Relaxed crystal structures

Ir2Ga3 (P-3m1), relaxed in r2SCAN:
{"group": "P-3m1", "cell": {"a": 4.194, "c": 5.163}, "sites": [["Ir", "2d", "1/3", "2/3", 0.1534], ["Ga", "1a", 0, 0, 0], ["Ga", "2d", "1/3", "2/3", 0.6366]]}
